Relaxed structures: Fm-3m TaC(100) on Fm-3m MgO(100)

8 cells of TaC(100) on 9 of MgO(100), with [010] along [011]; the film is strained by −0.4% and −0.4% in the plane and +0.3% along its normal. The learned potential PET-MAD placed the film on the substrate, for up to three pairs of terminations. DFT then relaxed up to 6 Å on each side of the interface, with the rest of the substrate held and the rest of the film rigid, and the same atoms of each slab alone.

The interface (48 C, 81 Mg, 81 O and 48 Ta atoms), relaxed in r2SCAN+rVV10:
258
Lattice="8.8772 0 0 0 8.8772 0 0 0 44.8" pbc="T T F"
Mg 2.956 0 6.921
Mg 5.915 0 6.921
Mg 8.875 0 6.921
O 1.477 1.479 6.905
O 4.436 1.479 6.905
O 7.396 1.479 6.905
Mg 2.956 2.959 6.921
Mg 5.915 2.959 6.921
Mg 8.875 2.959 6.921
O 1.477 4.438 6.905
O 4.436 4.438 6.905
O 7.396 4.438 6.905
Mg 2.956 5.918 6.921
Mg 5.915 5.918 6.921
Mg 8.875 5.918 6.921
O 1.477 7.397 6.905
O 4.436 7.397 6.905
O 7.396 7.397 6.905
O 2.956 -0.001 9.028
O 5.915 -0.001 9.028
O 8.874 -0.001 9.028
Mg 1.477 1.479 9.009
Mg 4.436 1.479 9.009
Mg 7.395 1.479 9.009
O 2.956 2.958 9.028
O 5.915 2.958 9.028
O 8.874 2.958 9.028
Mg 1.477 4.439 9.009
Mg 4.436 4.439 9.009
Mg 7.395 4.439 9.009
O 2.956 5.918 9.028
O 5.915 5.918 9.028
O 8.874 5.918 9.028
Mg 1.477 7.397 9.009
Mg 4.436 7.397 9.009
Mg 7.395 7.397 9.009
Mg 2.957 0 11.104
Mg 5.916 0 11.104
Mg 8.875 0 11.104
O 1.478 1.479 11.121
O 4.437 1.479 11.121
O 7.396 1.479 11.121
Mg 2.957 2.959 11.104
Mg 5.916 2.959 11.104
Mg 8.875 2.959 11.104
O 1.478 4.438 11.121
O 4.437 4.438 11.121
O 7.396 4.438 11.121
Mg 2.957 5.918 11.104
Mg 5.916 5.918 11.104
Mg 8.875 5.918 11.104
O 1.478 7.397 11.121
O 4.437 7.397 11.121
O 7.396 7.397 11.121
O 0 0 13.204
O 2.959 0 13.204
O 5.918 0 13.204
Mg 1.48 1.48 13.204
Mg 4.439 1.48 13.204
Mg 7.398 1.48 13.204
O 0 2.959 13.204
O 2.959 2.959 13.204
O 5.918 2.959 13.204
Mg 1.48 4.439 13.204
Mg 4.439 4.439 13.204
Mg 7.398 4.439 13.204
O 0 5.918 13.204
O 2.959 5.918 13.204
O 5.918 5.918 13.204
Mg 1.48 7.398 13.204
Mg 4.439 7.398 13.204
Mg 7.398 7.398 13.204
Mg 0 0 15.296
Mg 2.959 0 15.296
Mg 5.918 0 15.296
O 1.48 1.48 15.296
O 4.439 1.48 15.296
O 7.398 1.48 15.296
Mg 0 2.959 15.296
Mg 2.959 2.959 15.296
Mg 5.918 2.959 15.296
O 1.48 4.439 15.296
O 4.439 4.439 15.296
O 7.398 4.439 15.296
Mg 0 5.918 15.296
Mg 2.959 5.918 15.296
Mg 5.918 5.918 15.296
O 1.48 7.398 15.296
O 4.439 7.398 15.296
O 7.398 7.398 15.296
O 0 0 17.388
O 2.959 0 17.388
O 5.918 0 17.388
Mg 1.48 1.48 17.388
Mg 4.439 1.48 17.388
Mg 7.398 1.48 17.388
O 0 2.959 17.388
O 2.959 2.959 17.388
O 5.918 2.959 17.388
Mg 1.48 4.439 17.388
Mg 4.439 4.439 17.388
Mg 7.398 4.439 17.388
O 0 5.918 17.388
O 2.959 5.918 17.388
O 5.918 5.918 17.388
Mg 1.48 7.398 17.388
Mg 4.439 7.398 17.388
Mg 7.398 7.398 17.388
Mg 2.952 0.001 19.485
Mg 5.918 0 19.486
O 1.479 1.474 19.491
O 4.435 1.472 19.491
O 7.392 1.474 19.491
Mg 2.955 2.955 19.493
Mg 5.915 2.955 19.492
Mg 8.874 2.957 19.495
O 1.478 4.438 19.489
O 4.435 4.438 19.491
O 7.392 4.438 19.491
Mg 2.951 5.91 19.483
Mg 5.919 5.911 19.485
Mg 8.873 5.914 19.493
O 1.479 7.394 19.491
O 4.434 7.393 19.471
O 7.39 7.394 19.491
Mg 8.872 8.874 19.493
Mg 4.423 7.383 21.505
O 8.864 0.004 21.574
Mg 1.476 1.458 21.599
Mg 4.433 1.486 21.604
Mg 7.389 1.472 21.599
O 5.921 2.946 21.573
O 0.004 2.963 21.595
O 2.936 2.952 21.586
Mg 1.483 4.442 21.59
Mg 4.438 4.42 21.603
Mg 7.376 4.435 21.599
O 2.968 5.928 21.601
O 5.889 5.942 21.605
O 8.87 5.895 21.586
Mg 1.461 7.397 21.603
Mg 7.404 7.393 21.604
O 2.982 8.849 21.605
O 5.883 8.842 21.613
Mg 0.001 2.96 23.642
O 4.436 4.415 23.635
O 1.455 7.395 23.634
Mg 8.862 0 23.746
O 1.478 1.452 23.7
O 4.431 1.474 23.678
O 7.388 1.471 23.686
Mg 2.943 2.947 23.703
Mg 5.918 2.945 23.748
O 7.37 4.437 23.698
Mg 2.938 5.898 23.713
Mg 5.908 5.908 23.714
Mg 8.864 5.903 23.704
O 7.391 7.391 23.68
Mg 2.948 8.868 23.715
Mg 5.909 8.869 23.686
O 1.488 4.449 23.775
O 4.378 7.34 24.127
Ta 4.182 7.154 26.534
C 4.149 0.481 26.575
C 8.594 0.455 26.565
C 1.945 2.688 26.578
C 6.359 2.691 26.564
C 4.151 4.903 26.563
C 8.592 4.919 26.577
C 1.93 7.124 26.562
C 6.385 7.123 26.575
Ta 1.913 0.485 26.75
Ta 1.915 4.888 26.699
Ta 6.393 0.49 26.786
Ta 4.159 2.677 26.78
Ta 8.578 2.675 26.774
Ta 6.389 4.887 26.752
Ta 8.58 7.132 26.779
C 1.934 0.463 28.822
C 6.367 0.463 28.835
C 4.15 2.686 28.83
C 8.59 2.687 28.828
C 1.934 4.908 28.806
C 6.366 4.908 28.823
Ta 4.145 5.005 28.839
Ta 2.032 7.119 28.839
C 4.151 7.125 28.765
C 8.59 7.124 28.829
Ta 4.146 0.366 28.856
Ta 8.594 0.54 28.894
Ta 1.859 2.691 28.876
Ta 6.443 2.69 28.895
Ta 8.595 4.832 28.876
Ta 6.27 7.12 28.856
Ta 1.93 0.465 31.021
Ta 6.37 0.466 31.021
Ta 4.15 2.685 31.019
Ta 8.586 2.683 31.024
Ta 1.931 4.905 31.019
Ta 6.369 4.904 31.021
Ta 4.148 7.123 31.03
Ta 8.588 7.125 31.019
C 4.148 0.477 31.08
C 8.59 0.45 31.092
C 1.944 2.686 31.086
C 6.354 2.686 31.092
C 4.148 4.891 31.074
C 8.589 4.918 31.086
C 1.917 7.122 31.074
C 6.381 7.122 31.08
C 1.929 0.464 33.308
Ta 4.148 0.464 33.308
C 6.367 0.464 33.308
Ta 8.586 0.464 33.308
Ta 1.929 2.683 33.308
C 4.148 2.683 33.308
Ta 6.367 2.683 33.308
C 8.586 2.683 33.308
C 1.929 4.902 33.308
Ta 4.148 4.902 33.308
C 6.367 4.902 33.308
Ta 8.586 4.902 33.308
Ta 1.929 7.122 33.308
C 4.148 7.122 33.308
Ta 6.367 7.122 33.308
C 8.586 7.122 33.308
Ta 1.928 0.464 35.483
Ta 6.367 0.464 35.483
Ta 4.147 2.684 35.483
Ta 8.586 2.684 35.483
Ta 1.928 4.903 35.483
Ta 6.367 4.903 35.483
Ta 4.147 7.122 35.483
Ta 8.586 7.122 35.483
C 4.146 0.464 35.558
C 8.585 0.464 35.558
C 1.927 2.683 35.558
C 6.365 2.683 35.558
C 4.146 4.903 35.558
C 8.585 4.903 35.558
C 1.927 7.122 35.558
C 6.365 7.122 35.558
Ta 4.151 0.468 37.618
Ta 8.59 0.468 37.618
Ta 1.932 2.687 37.618
Ta 6.37 2.687 37.618
Ta 4.151 4.906 37.618
Ta 8.59 4.906 37.618
Ta 1.932 7.125 37.618
Ta 6.37 7.125 37.618
C 1.932 0.466 37.845
C 6.37 0.466 37.845
C 4.151 2.685 37.845
C 8.59 2.685 37.845
C 1.932 4.904 37.845
C 6.37 4.904 37.845
C 4.151 7.124 37.845
C 8.59 7.124 37.845

The strained slab of Fm-3m TaC(100) alone (48 C and 48 Ta atoms), relaxed in r2SCAN+rVV10:
96
Lattice="8.8772 0 0 0 8.8772 0 0 0 25.6" pbc="T T F"
C 4.098 0.441 7.154
C 8.537 0.441 7.154
C 1.879 2.661 7.154
C 6.318 2.661 7.154
C 4.098 4.88 7.154
C 8.537 4.88 7.154
C 1.879 7.099 7.154
C 6.318 7.099 7.154
Ta 1.879 0.441 7.344
Ta 6.318 0.441 7.344
Ta 4.099 2.661 7.344
Ta 8.537 2.661 7.344
Ta 1.879 4.88 7.344
Ta 6.318 4.88 7.344
Ta 4.099 7.099 7.344
Ta 8.537 7.099 7.344
C 1.879 0.441 9.419
C 6.318 0.441 9.419
C 4.099 2.661 9.419
C 8.537 2.661 9.419
C 1.879 4.88 9.419
C 6.318 4.88 9.419
C 4.099 7.099 9.419
C 8.537 7.099 9.419
Ta 4.099 0.441 9.48
Ta 8.537 0.441 9.48
Ta 1.879 2.661 9.48
Ta 6.318 2.661 9.48
Ta 4.099 4.88 9.48
Ta 8.537 4.88 9.48
Ta 1.879 7.099 9.48
Ta 6.318 7.099 9.48
Ta 1.88 0.442 11.635
Ta 6.318 0.442 11.635
Ta 4.099 2.662 11.635
Ta 8.538 2.662 11.635
Ta 1.88 4.881 11.635
Ta 6.318 4.881 11.635
Ta 4.099 7.1 11.635
Ta 8.538 7.1 11.635
C 4.099 0.442 11.693
C 8.538 0.442 11.693
C 1.88 2.661 11.693
C 6.318 2.661 11.693
C 4.099 4.881 11.693
C 8.538 4.881 11.693
C 1.88 7.1 11.693
C 6.318 7.1 11.693
C 1.879 0.441 13.912
Ta 4.099 0.441 13.912
C 6.318 0.441 13.912
Ta 8.537 0.441 13.912
Ta 1.879 2.661 13.912
C 4.099 2.661 13.912
Ta 6.318 2.661 13.912
C 8.537 2.661 13.912
C 1.879 4.88 13.912
Ta 4.099 4.88 13.912
C 6.318 4.88 13.912
Ta 8.537 4.88 13.912
Ta 1.879 7.099 13.912
C 4.099 7.099 13.912
Ta 6.318 7.099 13.912
C 8.537 7.099 13.912
Ta 1.879 0.442 16.087
Ta 6.318 0.442 16.087
Ta 4.098 2.661 16.087
Ta 8.537 2.661 16.087
Ta 1.879 4.881 16.087
Ta 6.318 4.881 16.087
Ta 4.098 7.1 16.087
Ta 8.537 7.1 16.087
C 4.097 0.442 16.162
C 8.536 0.442 16.162
C 1.878 2.661 16.162
C 6.316 2.661 16.162
C 4.097 4.88 16.162
C 8.536 4.88 16.162
C 1.878 7.1 16.162
C 6.316 7.1 16.162
Ta 4.102 0.445 18.222
Ta 8.54 0.445 18.222
Ta 1.883 2.664 18.222
Ta 6.321 2.664 18.222
Ta 4.102 4.884 18.222
Ta 8.54 4.884 18.222
Ta 1.883 7.103 18.222
Ta 6.321 7.103 18.222
C 1.883 0.444 18.449
C 6.321 0.444 18.449
C 4.102 2.663 18.449
C 8.54 2.663 18.449
C 1.883 4.882 18.449
C 6.321 4.882 18.449
C 4.102 7.101 18.449
C 8.54 7.101 18.449
